Relaxed crystal structures

Ba2YbTaO6 (Fm-3m), relaxed in PBE:
{"group": "Fm-3m", "cell": {"a": 8.469}, "sites": [["Ba", "8c", 0.25, 0.25, 0.25], ["Yb", "4a", 0, 0, 0], ["Ta", "4b", 0.5, 0.5, 0.5], ["O", "24e", 0.263, 0, 0]]}

Ba3Sc4O9 (R-3), relaxed in PBE:
{"group": "R-3", "cell": {"a": 5.827, "c": 23.957}, "sites": [["Ba", "3a", 0, 0, 0], ["Ba", "6c", 0, 0, 0.4208], ["Sc", "6c", 0, 0, 0.1572], ["Sc", "6c", 0, 0, 0.2819], ["O", "9e", 0.5, 0, 0], ["O", "18f", 0.0111, 0.4741, 0.444]]}

Ba3Lu4O9 (R3), relaxed in PBE:
{"group": "R3", "cell": {"a": 6.043, "c": 25.08}, "sites": [["Ba", "3a", 0, 0, 0.004], ["Ba", "3a", 0, 0, 0.4266], ["Ba", "3a", 0, 0, 0.5892], ["Lu", "3a", 0, 0, 0.1652], ["Lu", "3a", 0, 0, 0.8519], ["Lu", "3a", 0, 0, 0.2901], ["Lu", "3a", 0, 0, 0.7267], ["O", "9b", 0.5484, 0.0013, 0.008], ["O", "9b", 0.3501, 0.242, 0.1212], ["O", "9b", 0.6529, 0.7582, 0.8978]]}

BaLaScO4 (Aem2), relaxed in PBE:
{"group": "Aem2", "cell": {"a": 5.906, "b": 5.821, "c": 12.835}, "sites": [["Sc", "4c", 0.2513, 0.25, 0], ["La", "4c", 0.2246, 0.25, 0.3592], ["Ba", "4c", 0.2531, 0.25, 0.6462], ["O", "4a", 0, 0, 0.0043], ["O", "4b", 0.5, 0, 0.9703], ["O", "4c", 0.2826, 0.25, 0.1745], ["O", "4c", 0.1684, 0.25, 0.8361]]}

BaThO3 (Pnma), relaxed in PBE:
{"group": "Pbnm", "cell": {"a": 6.366, "b": 6.426, "c": 9.036}, "sites": [["Ba", "4c", 0.9905, 0.0304, 0.25], ["Th", "4b", 0.5, 0, 0], ["O", "4c", 0.0929, 0.4707, 0.25], ["O", "8d", 0.711, 0.289, 0.0501]]}

BaY2O4 (Cmcm), relaxed in PBE:
{"group": "Cmcm", "cell": {"a": 3.447, "b": 11.375, "c": 11.46}, "sites": [["Ba", "4c", 0, 0.389, 0.25], ["Y", "8f", 0, 0.1347, 0.0708], ["O", "4c", 0, 0.0593, 0.25], ["O", "8f", 0, 0.2395, 0.6024], ["O", "4b", 0, 0.5, 0]]}

BaCaSc2O5 (P4/mmm), relaxed in PBE:
{"group": "P4/mmm", "cell": {"a": 4.084, "c": 7.756}, "sites": [["Ba", "1a", 0, 0, 0], ["Ca", "1b", 0, 0, 0.5], ["Sc", "2h", 0.5, 0.5, 0.2588], ["O", "1c", 0.5, 0.5, 0], ["O", "4i", 0, 0.5, 0.3045]]}

Ba3Y2Sc2O9 (R-3), relaxed in PBE:
{"group": "R-3", "cell": {"a": 5.987, "c": 24.513}, "sites": [["Ba", "3a", 0, 0, 0], ["Ba", "6c", 0, 0, 0.4171], ["Y", "6c", 0, 0, 0.1573], ["Sc", "6c", 0, 0, 0.2832], ["O", "9e", 0.5, 0, 0], ["O", "18f", 0.3523, 0.2238, 0.1076]]}

Ba2Sc4Ac2O11 (Pmmm), relaxed in PBE:
{"group": "Pmmm", "cell": {"a": 4.112, "b": 8.278, "c": 8.348}, "sites": [["Ba", "2q", 0, 0, 0.2302], ["Sc", "2o", 0.5, 0.254, 0], ["Sc", "2p", 0.5, 0.2414, 0.5], ["Ac", "2r", 0, 0.5, 0.2346], ["O", "1b", 0.5, 0, 0], ["O", "1d", 0.5, 0, 0.5], ["O", "1f", 0.5, 0.5, 0], ["O", "2m", 0, 0.2576, 0], ["O", "2n", 0, 0.3148, 0.5], ["O", "4v", 0.5, 0.2859, 0.258]]}

BaSc2Ac2O7 (I4/mmm), relaxed in PBE:
{"group": "I4/mmm", "cell": {"a": 4.132, "c": 21.555}, "sites": [["Ba", "2b", 0, 0, 0.5], ["Ac", "4e", 0, 0, 0.318], ["Sc", "4e", 0, 0, 0.096], ["O", "2a", 0, 0, 0], ["O", "8g", 0, 0.5, 0.1059], ["O", "4e", 0, 0, 0.2045]]}
